Relaxed point defects in ScNbP (Pnma)

Each is one defect in a periodic cell, named by the atoms that it adds and removes. Nearby atoms may have rearranged, and its site needn't be the most stable one. Unless it was free, the lattice is the bulk crystal's, which may come from another functional.

One interstitial He atom (HeNb8P8Sc8), relaxed in r2SCAN with the lattice free:
25
Lattice="0 7.1609 0 6.924 -17.9023 -0.0252 0.0301 17.9023 -8.3575" pbc="T T T"
He 0.547 17.007 -7.898
Nb 2.521 13.427 -7.823
Nb 2.558 17.007 -7.825
P 5.087 2.685 -7.111
P 5.066 6.266 -7.078
Sc 0.214 15.112 -6.842
Sc 0.214 18.903 -6.842
Sc 3.706 4.475 -5.499
Sc 3.706 8.057 -5.499
P 1.676 9.846 -5.283
P 1.67 13.427 -5.29
Nb 5.983 -4.476 -4.609
Nb 6 -0.895 -4.63
Nb 0.917 8.058 -3.644
Nb 0.917 11.635 -3.644
P 5.25 -6.28 -2.95
P 5.25 -2.671 -2.95
Sc 3.204 -0.895 -2.755
Sc 3.206 2.685 -2.755
Sc 6.638 -11.637 -1.468
Sc 6.682 -8.056 -1.331
P 1.839 0.914 -1.182
P 1.839 4.456 -1.182
Nb 4.394 -9.852 -0.422
Nb 4.394 -6.26 -0.422

One interstitial O atom (Nb24OP24Sc24), relaxed in r2SCAN with the lattice free:
73
Lattice="-6.9177 0 8.283 -6.95 10.7367 -0.0267 -13.9645 21.4733 -16.6727" pbc="T T T"
P -15.776 24.158 -15.507
Sc -17.19 25.953 -13.915
P -19.371 27.659 -13.881
Nb -14.934 20.578 -13.021
Nb -13.084 18.778 -12.11
Nb -19.98 25.966 -12.102
P -15.634 22.368 -11.361
P -22.613 29.515 -11.403
Sc -17.695 24.157 -11.195
Sc -24.647 31.321 -11.212
Sc -14.224 20.575 -9.761
Sc -21.163 24.159 -9.782
Sc -21.174 27.718 -9.788
P -19.1 22.373 -9.599
P -19.101 25.937 -9.592
P -12.254 18.778 -9.396
Nb -16.488 18.778 -8.864
Nb -16.493 22.365 -8.866
Nb -18.337 20.583 -7.956
Nb -11.39 16.961 -7.883
Nb -18.343 24.148 -7.934
P -8.794 13.398 -7.171
P -15.735 16.986 -7.206
P -15.735 20.57 -7.206
Sc -20.643 22.39 -7.073
Sc -13.675 15.197 -7.014
Sc -13.676 18.778 -7.003
Sc -10.207 11.603 -5.579
Sc -10.195 15.184 -5.578
Sc -17.19 18.778 -5.607
P -19.339 20.634 -5.571
P -12.263 13.401 -5.407
P -12.252 16.982 -5.406
Nb -7.899 9.813 -4.659
Nb -14.849 17.007 -4.686
Nb -21.807 24.149 -4.729
Nb -12.994 15.195 -3.757
O -17.961 18.778 -3.762
Nb -19.948 22.326 -3.793
Nb -5.995 8.041 -3.725
P -8.634 11.621 -3.02
P -15.584 15.199 -3.047
Sc -10.713 13.399 -2.858
P -15.395 18.778 -2.942
Sc -17.601 17.019 -2.841
Sc -17.601 20.537 -2.841
Sc -7.206 9.848 -1.398
Sc -14.181 13.397 -1.446
Sc -14.156 16.972 -1.424
P -12.119 11.619 -1.255
P -12.117 15.183 -1.263
Nb -16.459 15.184 -0.553
Nb -9.523 8.041 -0.503
Nb -9.509 11.635 -0.526
Nb -4.405 6.236 0.407
Nb -11.357 9.858 0.426
Nb -11.36 13.408 0.402
P -8.769 6.242 1.128
P -8.769 9.841 1.128
Sc -6.711 4.429 1.29
Sc -6.715 8.041 1.304
Sc -13.643 11.622 1.296
Sc -10.166 8.041 2.732
Sc -3.213 0.899 2.758
P -5.281 2.682 2.93
P -12.22 9.837 2.904
Nb -7.919 6.241 3.625
Nb -14.824 13.408 3.607
Nb -12.962 11.625 4.553
P -8.619 4.451 5.285
Sc -10.682 6.235 5.461
P -12.06 8.041 7.054
Nb -9.479 4.454 7.78

One interstitial Be atom (BeNb24P24Sc24), relaxed in r2SCAN with the lattice free:
73
Lattice="-6.8808 0 8.3102 -6.9213 10.7506 -0.0333 -13.9235 21.5012 -16.7537" pbc="T T T"
Nb -18.314 27.748 -16.323
P -15.747 24.216 -15.536
Sc -17.125 25.985 -13.955
P -19.189 27.783 -13.8
Nb -14.889 20.6 -13.055
Nb -12.918 18.914 -12.139
Nb -19.906 25.986 -12.133
P -15.554 22.397 -11.392
P -22.475 29.553 -11.425
Sc -24.56 31.35 -11.266
Sc -17.634 24.191 -11.236
Sc -14.149 20.6 -9.779
Sc -21.073 24.208 -9.816
Sc -21.079 27.77 -9.824
P -19.026 22.402 -9.639
P -19.024 25.99 -9.637
Nb -16.428 18.787 -8.91
Nb -16.428 22.413 -8.91
Nb -18.259 20.6 -8.003
Nb -18.274 24.202 -7.979
Nb -11.368 16.997 -7.907
P -15.655 16.988 -7.261
P -15.663 20.6 -7.287
P -8.733 13.461 -7.228
Sc -20.605 22.476 -7.137
Sc -13.62 15.22 -7.029
Sc -13.639 18.8 -7.021
P -19.485 20.6 -5.792
Sc -10.119 11.766 -5.683
Sc -17.041 18.683 -5.716
Sc -10.164 15.215 -5.578
P -12.228 13.417 -5.423
P -12.222 17.01 -5.403
Nb -8.008 9.849 -4.662
Nb -14.809 17.008 -4.707
Nb -21.715 24.174 -4.743
Be -17.94 20.6 -4.605
Nb -12.944 15.213 -3.757
Nb -19.799 22.286 -3.829
Nb -6.042 8.066 -3.725
P -15.535 15.215 -3.059
P -15.464 18.772 -2.978
P -8.543 11.677 -2.945
Sc -17.574 17.04 -2.882
Sc -10.652 13.41 -2.849
Sc -10.483 9.849 -2.464
Sc -7.191 9.849 -1.393
Sc -14.118 13.43 -1.447
Sc -14.112 16.992 -1.439
P -12.063 15.21 -1.26
P -12.073 11.65 -1.205
P -18.994 18.799 -1.238
Nb -16.394 15.235 -0.553
Nb -9.471 8.021 -0.462
Nb -9.471 11.677 -0.462
Nb -11.328 13.452 0.436
Nb -11.328 9.849 0.478
P -8.745 6.233 1.185
P -8.751 9.849 1.171
Sc -6.659 4.478 1.348
Sc -6.722 7.973 1.273
Sc -13.599 11.649 1.322
Sc -3.219 0.902 2.812
Sc -10.141 8.046 2.779
P -12.223 9.849 2.938
P -5.261 2.689 2.974
Nb -14.769 13.441 3.636
Nb -7.832 6.275 3.667
Nb -12.923 11.632 4.585
P -8.573 4.483 5.318
Sc -10.632 6.258 5.484
P -12.023 8.047 7.081
Nb -9.432 4.464 7.823

One interstitial B atom (BNb24P24Sc24), relaxed in r2SCAN with the lattice free:
73
Lattice="-6.867 0 8.3097 -6.9184 10.7249 -0.0423 -13.9396 21.4499 -16.7884" pbc="T T T"
Nb -18.316 27.687 -16.354
P -15.728 24.138 -15.573
Sc -17.121 25.916 -13.999
P -19.178 27.682 -13.839
Nb -14.826 20.551 -13.089
Nb -19.91 25.896 -12.18
Nb -12.966 18.757 -12.145
P -22.474 29.47 -11.49
P -15.529 22.329 -11.442
Sc -17.606 24.126 -11.288
Sc -24.525 31.256 -11.33
Sc -21.07 27.692 -9.871
Sc -14.143 20.533 -9.828
Sc -21.016 24.198 -9.786
P -19.001 22.329 -9.677
P -18.991 25.942 -9.704
Nb -16.416 22.329 -8.985
Nb -16.413 18.732 -8.947
Nb -18.271 20.501 -8.052
Nb -18.271 24.156 -8.052
Nb -11.346 16.97 -7.96
P -8.755 13.395 -7.259
P -15.676 16.975 -7.251
P -15.674 20.537 -7.302
Sc -13.626 15.209 -7.066
Sc -13.623 18.756 -7.063
Sc -20.557 22.329 -7.132
Sc -17.288 22.329 -6
Sc -17.085 18.756 -5.676
Sc -10.167 15.177 -5.633
P -19.198 20.504 -5.571
P -12.28 13.429 -5.529
P -12.208 16.976 -5.445
Nb -21.693 24.106 -4.78
Nb -7.963 9.948 -4.668
Nb -14.791 16.975 -4.75
B -9.563 11.604 -4.02
Nb -12.915 15.175 -3.793
Nb -19.756 22.329 -3.849
Nb -6.021 8.036 -3.744
P -15.504 15.187 -3.096
P -15.503 18.779 -3.092
Sc -17.561 16.983 -2.932
Sc -17.546 20.532 -2.866
Sc -10.627 13.401 -2.824
P -8.32 11.604 -2.655
Sc -14.092 13.4 -1.476
Sc -14.1 16.965 -1.477
Sc -7.127 9.734 -1.349
P -12.05 15.183 -1.267
P -18.968 18.75 -1.309
P -12.057 11.604 -1.21
Nb -16.361 15.201 -0.596
Nb -9.449 8.025 -0.519
Nb -9.465 11.604 -0.429
Nb -11.308 9.789 0.424
Nb -11.308 13.419 0.424
P -8.706 6.233 1.143
P -8.707 9.795 1.173
Sc -6.654 4.451 1.331
Sc -6.656 7.998 1.328
Sc -13.575 11.604 1.275
Sc -10.1 8.016 2.747
Sc -3.181 0.879 2.793
P -12.185 9.812 2.908
P -5.266 2.671 2.951
Nb -7.822 6.232 3.644
Nb -14.83 13.259 3.642
Nb -12.861 11.604 4.576
P -8.533 4.429 5.302
Sc -10.591 6.224 5.462
P -11.97 7.991 7.043
Nb -9.398 4.458 7.833

One interstitial F atom (FNb24P24Sc24), relaxed in r2SCAN with the lattice free:
73
Lattice="-6.9188 0 8.288 -6.948 10.7329 -0.0243 -13.9546 21.4658 -16.6731" pbc="T T T"
Nb -18.343 27.723 -16.216
P -15.747 24.169 -15.456
Sc -17.165 25.97 -13.86
P -19.326 27.691 -13.802
Nb -14.91 20.581 -12.97
Nb -13.091 18.79 -12.04
Nb -19.953 25.973 -12.043
P -15.61 22.377 -11.313
P -22.589 29.523 -11.35
Sc -24.622 31.328 -11.164
Sc -17.67 24.168 -11.141
Sc -14.2 20.587 -9.706
Sc -21.138 24.167 -9.727
Sc -21.148 27.726 -9.731
P -19.074 22.382 -9.547
P -19.079 25.94 -9.531
P -12.2 18.79 -9.39
Nb -16.467 18.79 -8.823
Nb -16.471 22.378 -8.816
Nb -18.314 20.591 -7.904
Nb -18.319 24.152 -7.876
Nb -11.372 16.978 -7.835
P -15.707 16.996 -7.165
P -15.707 20.584 -7.165
P -8.77 13.412 -7.119
Sc -13.65 15.211 -6.961
Sc -13.649 18.79 -6.962
Sc -20.614 22.387 -7.007
Sc -17.114 18.79 -5.648
Sc -10.188 11.611 -5.524
Sc -10.179 15.2 -5.527
P -19.297 20.622 -5.489
P -12.242 13.414 -5.352
P -12.236 16.995 -5.353
Nb -21.783 24.157 -4.676
Nb -7.887 9.825 -4.612
Nb -14.835 17.022 -4.636
Nb -5.987 8.057 -3.676
Nb -12.977 15.209 -3.703
F -17.889 18.79 -3.728
Nb -19.924 22.34 -3.731
P -8.611 11.641 -2.967
P -15.559 15.207 -2.991
P -15.388 18.79 -2.883
Sc -10.692 13.413 -2.805
Sc -17.581 16.952 -2.767
Sc -17.581 20.629 -2.767
Sc -14.16 13.413 -1.39
Sc -14.138 16.983 -1.367
Sc -7.19 9.865 -1.343
P -12.101 11.641 -1.195
P -12.097 15.198 -1.21
Nb -9.51 8.057 -0.462
Nb -9.492 11.652 -0.468
Nb -16.44 15.196 -0.492
Nb -11.342 9.87 0.478
Nb -11.342 13.428 0.461
P -8.751 6.261 1.18
P -8.751 9.853 1.18
Sc -6.689 4.46 1.354
Sc -6.697 8.057 1.352
Sc -13.621 11.637 1.351
Sc -3.202 0.915 2.81
Sc -10.157 8.057 2.783
P -5.264 2.7 2.985
P -12.207 9.852 2.959
Nb -7.903 6.266 3.679
Nb -14.806 13.424 3.661
Nb -12.947 11.639 4.609
P -8.603 4.471 5.336
Sc -10.667 6.253 5.509
P -12.05 8.057 7.105
Nb -9.464 4.47 7.833

One interstitial H atom (HNb24P24Sc24), relaxed in r2SCAN with the lattice free:
73
Lattice="-6.9079 0 8.2841 -6.9212 10.7335 -0.0109 -13.869 21.467 -16.612" pbc="T T T"
Nb -18.247 27.721 -16.175
P -15.65 24.153 -15.446
Sc -17.054 25.941 -13.849
P -19.111 27.725 -13.677
Nb -14.788 20.571 -12.955
Nb -12.925 18.791 -12.02
Nb -19.855 25.936 -12.025
P -15.525 22.361 -11.307
P -22.446 29.514 -11.318
Sc -17.581 24.154 -11.131
Sc -24.501 31.304 -11.144
Sc -14.116 20.571 -9.702
Sc -21.033 24.157 -9.703
Sc -21.041 27.725 -9.713
P -18.981 22.363 -9.533
P -18.984 25.944 -9.531
Nb -16.39 18.77 -8.821
Nb -16.39 22.372 -8.821
Nb -11.313 16.992 -7.862
Nb -18.223 20.571 -7.882
Nb -18.234 24.154 -7.88
P -15.637 16.991 -7.16
P -15.603 20.571 -7.222
P -8.715 13.417 -7.149
Sc -13.582 15.207 -6.972
Sc -13.582 18.778 -6.974
Sc -20.507 22.366 -6.992
Sc -10.138 11.631 -5.566
Sc -17.059 18.777 -5.577
Sc -10.12 15.201 -5.543
P -12.177 13.417 -5.371
P -12.175 16.992 -5.366
P -19.152 20.571 -5.426
Nb -7.875 9.837 -4.651
Nb -14.773 17.003 -4.66
H -16.668 20.571 -4.651
Nb -21.687 24.149 -4.67
Nb -5.997 8.051 -3.708
Nb -12.921 15.205 -3.719
Nb -19.833 22.351 -3.736
P -15.513 15.207 -3.012
P -15.462 18.756 -2.955
P -8.541 11.653 -2.944
Sc -10.641 13.405 -2.827
Sc -17.562 17.003 -2.838
Sc -17.552 20.571 -2.815
Sc -7.176 9.837 -1.388
Sc -14.106 13.417 -1.407
Sc -14.099 16.985 -1.397
P -12.05 11.625 -1.22
P -12.05 15.198 -1.226
P -18.972 18.783 -1.231
Nb -9.457 8.045 -0.492
Nb -9.457 11.629 -0.492
Nb -16.377 15.207 -0.515
Nb -11.301 9.837 0.438
Nb -11.3 13.417 0.433
P -8.703 6.255 1.155
P -8.706 9.837 1.154
Sc -6.648 4.468 1.334
Sc -6.651 8.042 1.325
Sc -13.568 11.631 1.321
Sc -3.184 0.897 2.765
Sc -10.105 8.045 2.754
P -5.24 2.682 2.94
P -12.164 9.837 2.932
Nb -7.831 6.26 3.647
Nb -14.76 13.405 3.635
Nb -12.905 11.624 4.576
P -8.579 4.468 5.294
Sc -10.633 6.254 5.47
P -12.033 8.045 7.068
Nb -9.443 4.467 7.791

One interstitial C atom (CNb24P24Sc24), relaxed in r2SCAN with the lattice free:
73
Lattice="-6.8863 0 8.3038 -6.9285 10.7062 -0.0347 -13.9414 21.4125 -16.7463" pbc="T T T"
Nb -18.326 27.628 -16.31
P -15.736 24.097 -15.534
Sc -17.136 25.87 -13.963
P -19.192 27.632 -13.798
Nb -14.848 20.509 -13.051
Nb -12.981 18.725 -12.109
Nb -19.926 25.85 -12.137
P -15.572 22.29 -11.402
P -22.5 29.415 -11.441
Sc -24.553 31.199 -11.275
Sc -17.625 24.087 -11.24
Sc -14.162 20.5 -9.791
Sc -21.036 24.151 -9.751
Sc -21.091 27.642 -9.831
P -19.008 25.895 -9.66
P -19.02 22.29 -9.63
Nb -16.432 18.703 -8.908
Nb -16.439 22.29 -8.936
Nb -18.293 20.473 -8.004
Nb -18.293 24.106 -8.004
Nb -11.355 16.951 -7.937
P -15.694 20.506 -7.259
P -8.766 13.367 -7.224
P -15.691 16.939 -7.227
Sc -20.583 22.29 -7.101
Sc -13.633 15.177 -7.037
Sc -13.638 18.725 -7.041
Sc -17.28 22.29 -5.877
Sc -17.1 18.708 -5.656
Sc -10.172 15.165 -5.621
P -12.27 13.391 -5.476
P -19.198 20.483 -5.511
P -12.222 16.948 -5.425
Nb -7.953 9.942 -4.658
Nb -14.809 16.945 -4.728
Nb -21.734 24.07 -4.747
C -9.438 11.584 -4.027
Nb -12.939 15.149 -3.77
Nb -19.871 22.29 -3.815
Nb -6.027 8.023 -3.729
P -15.529 15.165 -3.068
P -15.53 18.755 -3.082
Sc -10.613 13.301 -2.857
Sc -17.588 16.954 -2.909
Sc -17.542 20.572 -2.892
P -8.351 11.584 -2.642
Sc -14.12 13.374 -1.453
Sc -14.12 16.938 -1.458
Sc -7.137 9.722 -1.343
P -12.059 15.143 -1.27
P -18.987 18.73 -1.305
P -12.059 11.584 -1.229
Nb -16.389 15.17 -0.57
Nb -9.463 8.022 -0.519
Nb -9.474 11.584 -0.423
Nb -11.331 9.774 0.429
Nb -11.331 13.393 0.429
P -8.72 6.228 1.146
P -8.723 9.776 1.177
Sc -6.667 4.442 1.332
Sc -6.662 7.99 1.336
Sc -13.587 11.584 1.28
Sc -10.123 8.003 2.749
Sc -3.198 0.877 2.788
P -12.206 9.793 2.917
P -5.278 2.668 2.951
Nb -7.838 6.222 3.645
Nb -14.839 13.226 3.646
Nb -12.878 11.584 4.59
P -8.559 4.412 5.292
Sc -10.617 6.213 5.465
P -11.996 7.978 7.052
Nb -9.421 4.439 7.819

One interstitial N atom (NNb24P24Sc24), relaxed in r2SCAN with the lattice free:
73
Lattice="6.9157 0 8.2979 -6.9198 10.7874 0.0034 -13.8477 21.5747 16.6093" pbc="T T T"
Sc 0.267 0.893 1.352
Sc -3.12 8.083 2.774
P -5.24 9.875 2.952
Nb -0.974 6.18 3.683
Nb -7.851 13.479 3.674
Nb 0.919 4.473 4.618
Nb -6.005 11.672 4.602
P -8.605 15.227 5.376
P -1.703 8.083 5.497
Sc -3.719 9.879 5.491
Sc -10.639 17.074 5.495
Sc -0.273 6.273 6.918
Sc -7.192 13.461 6.933
P 1.769 4.485 7.109
P -5.14 11.677 7.099
P -12.047 18.871 7.105
Nb -2.554 11.684 7.83
Nb -9.474 15.27 7.833
Nb -2.562 8.083 7.876
Nb 2.523 6.282 8.747
Nb -4.395 9.898 8.763
Nb -4.4 13.471 8.756
P 5.124 2.689 9.464
P -1.789 9.889 9.483
P -8.709 17.065 9.486
Sc 0.263 8.083 9.65
Sc -6.657 11.687 9.655
Sc -6.657 15.274 9.657
Sc 3.698 4.473 11.062
Sc -3.183 11.694 11.075
Sc -10.122 18.871 11.094
P 1.676 6.291 11.25
P -5.263 13.481 11.258
P -12.114 20.716 11.283
Nb -0.926 9.878 11.974
Nb -7.846 17.076 11.978
Nb -14.775 24.262 11.979
Nb 0.915 8.083 12.9
Nb -6.009 15.282 12.903
Nb -12.924 22.481 12.926
P -1.689 11.675 13.614
P -8.604 18.871 13.632
P -15.529 26.066 13.62
Sc -3.756 13.466 13.804
Sc -10.663 20.667 13.801
Sc -17.583 27.861 13.804
Sc -7.195 17.071 15.226
Sc -7.195 20.67 15.226
Sc -14.116 24.28 15.238
P -5.144 15.277 15.401
P -12.075 22.468 15.417
P -18.984 29.658 15.386
Nb -9.465 18.871 16.134
Nb -9.488 22.495 16.098
Nb -16.408 26.034 16.102
Nb -4.399 17.055 17.065
Nb -11.321 20.672 17.055
Nb -11.324 24.27 17.061
P -8.733 20.752 17.69
P -15.653 27.776 17.693
P -1.8 13.477 17.768
Sc -6.649 18.871 17.954
Sc -13.581 26.054 17.96
Sc -3.187 15.26 19.376
Sc -10.146 22.48 19.37
P -5.198 17.025 19.581
P -12.187 24.26 19.562
N -7.742 18.871 19.678
Nb -7.902 20.774 20.289
Nb -6.075 18.871 21.183
P -8.613 22.514 21.979
Sc -10.679 24.275 22.109
Sc -14.12 31.468 23.528

One interstitial Li atom (LiNb24P24Sc24), relaxed in r2SCAN with the lattice free:
73
Lattice="-6.9205 0 8.2721 -6.9508 10.7615 -0.0248 -13.9622 21.523 -16.6434" pbc="T T T"
Nb -18.371 27.793 -16.179
P -15.745 24.21 -15.475
Li -12.233 18.833 -14.397
Sc -17.113 25.977 -13.864
P -19.15 27.669 -13.592
Nb -14.851 20.615 -12.977
Nb -13.009 18.833 -11.993
Nb -19.974 25.974 -12.016
P -15.618 22.411 -11.321
P -22.564 29.594 -11.338
Sc -24.631 31.386 -11.169
Sc -17.68 24.201 -11.137
Sc -14.212 20.626 -9.706
Sc -21.159 24.213 -9.729
Sc -21.163 27.801 -9.73
P -19.092 22.418 -9.547
P -19.097 25.995 -9.537
Nb -16.494 18.833 -8.8
Nb -16.485 22.417 -8.819
Nb -11.398 17.026 -7.869
Nb -18.341 20.634 -7.882
Nb -18.33 24.204 -7.889
P -8.764 13.456 -7.153
P -15.702 17.029 -7.17
P -15.702 20.637 -7.17
Sc -13.651 15.234 -6.978
Sc -13.644 18.833 -6.978
Sc -20.618 22.416 -7.011
Sc -10.132 11.688 -5.542
Sc -10.178 15.24 -5.533
Sc -16.894 18.833 -5.506
P -12.235 13.453 -5.369
P -12.236 17.033 -5.376
P -19.12 20.759 -5.295
Nb -14.812 17.017 -4.662
Nb -21.79 24.209 -4.697
Nb -7.861 9.887 -4.637
Nb -6.022 8.071 -3.705
Nb -12.98 15.238 -3.721
Nb -19.944 22.454 -3.719
P -8.639 11.677 -2.995
P -15.59 15.227 -3.02
P -15.584 18.833 -3.021
Sc -10.699 13.465 -2.815
Sc -17.647 17.026 -2.834
Sc -17.647 20.64 -2.834
Sc -7.233 9.883 -1.421
Sc -14.178 13.452 -1.408
Sc -14.184 17.022 -1.446
P -12.116 11.671 -1.216
P -12.111 15.247 -1.225
P -19.073 18.833 -1.237
Nb -9.528 8.071 -0.51
Nb -9.515 11.675 -0.507
Nb -16.466 15.229 -0.532
Nb -11.368 9.879 0.428
Nb -11.349 13.462 0.433
Sc -7.01 8.071 1.056
P -8.817 6.238 1.165
P -8.817 9.905 1.165
Sc -6.686 4.488 1.336
Sc -13.62 11.67 1.319
Sc -3.197 0.903 2.789
Sc -10.158 8.071 2.754
P -12.205 9.871 2.921
P -5.254 2.69 2.953
Nb -7.84 6.289 3.641
Nb -14.809 13.457 3.624
Nb -12.949 11.666 4.576
P -8.606 4.493 5.298
Sc -10.669 6.28 5.474
P -12.079 8.071 7.063
Nb -9.474 4.487 7.799

One interstitial Cu atom (CuNb24P24Sc24), relaxed in r2SCAN with the lattice free:
73
Lattice="6.9133 0 8.3079 -6.9371 10.7885 0.0197 -13.9217 21.5769 16.6945" pbc="T T T"
Sc 0.268 0.909 1.359
Sc -3.215 8.095 2.808
P -5.274 9.9 2.995
Nb -0.931 6.267 3.736
Nb -7.871 13.515 3.697
Nb 0.923 4.485 4.641
Nb -6.037 11.724 4.628
P -1.639 8.095 5.374
P -8.603 15.262 5.398
Sc -3.69 9.986 5.474
Sc -10.627 16.993 5.493
P -4.719 8.095 6.841
Sc -0.257 6.283 6.978
Sc -7.227 13.493 6.984
P 1.775 4.491 7.146
P -5.152 11.685 7.146
Nb -2.476 8.095 7.88
Nb -2.568 11.684 7.869
Nb -9.505 15.295 7.889
Nb 2.522 6.299 8.794
Nb -4.433 9.825 8.779
Nb -4.423 13.479 8.81
P 5.113 2.69 9.496
P -1.825 9.904 9.536
P -8.763 17.075 9.556
Sc 0.252 8.095 9.698
Sc -6.711 11.673 9.709
Sc -6.693 15.282 9.707
Sc 3.69 4.483 11.108
Sc -3.237 11.691 11.119
Sc -10.178 18.884 11.15
P 1.639 6.291 11.303
P -5.298 13.474 11.303
P -12.218 20.698 11.362
Nb -0.958 9.908 12.019
Nb -7.895 17.071 12.039
Nb -14.832 24.253 12.044
Nb 0.878 8.095 12.96
Nb -6.061 15.255 12.956
Nb -12.974 22.494 13.008
P -1.77 11.747 13.614
P -8.665 18.884 13.662
P -15.644 26.02 13.653
Sc -3.791 13.503 13.869
Sc -10.7 20.69 13.9
Sc -17.637 27.866 13.919
Sc -0.424 10.143 15.182
Sc -7.361 16.836 15.202
Sc -14.188 24.275 15.331
P -5.176 15.294 15.474
P -12.123 22.488 15.513
P -19.02 29.672 15.533
Cu -6.592 18.884 16.1
Nb -9.452 18.884 16.226
Nb -9.539 22.508 16.215
Nb -16.476 26.049 16.235
Nb -4.457 17.154 17.106
Nb -11.376 20.68 17.161
Nb -11.384 24.289 17.157
P -1.847 13.5 17.844
P -8.849 20.713 17.927
P -15.786 27.843 17.947
Sc -13.672 26.094 18.056
Sc -6.844 18.884 18.393
Sc -3.261 15.289 19.446
Sc -10.208 22.496 19.475
P -12.259 24.294 19.65
P -5.305 17.07 19.67
Nb -7.916 20.713 20.41
Nb -6.055 18.884 21.345
P -8.651 22.506 22.053
Sc -10.752 24.265 22.216
Sc -14.179 31.484 23.673
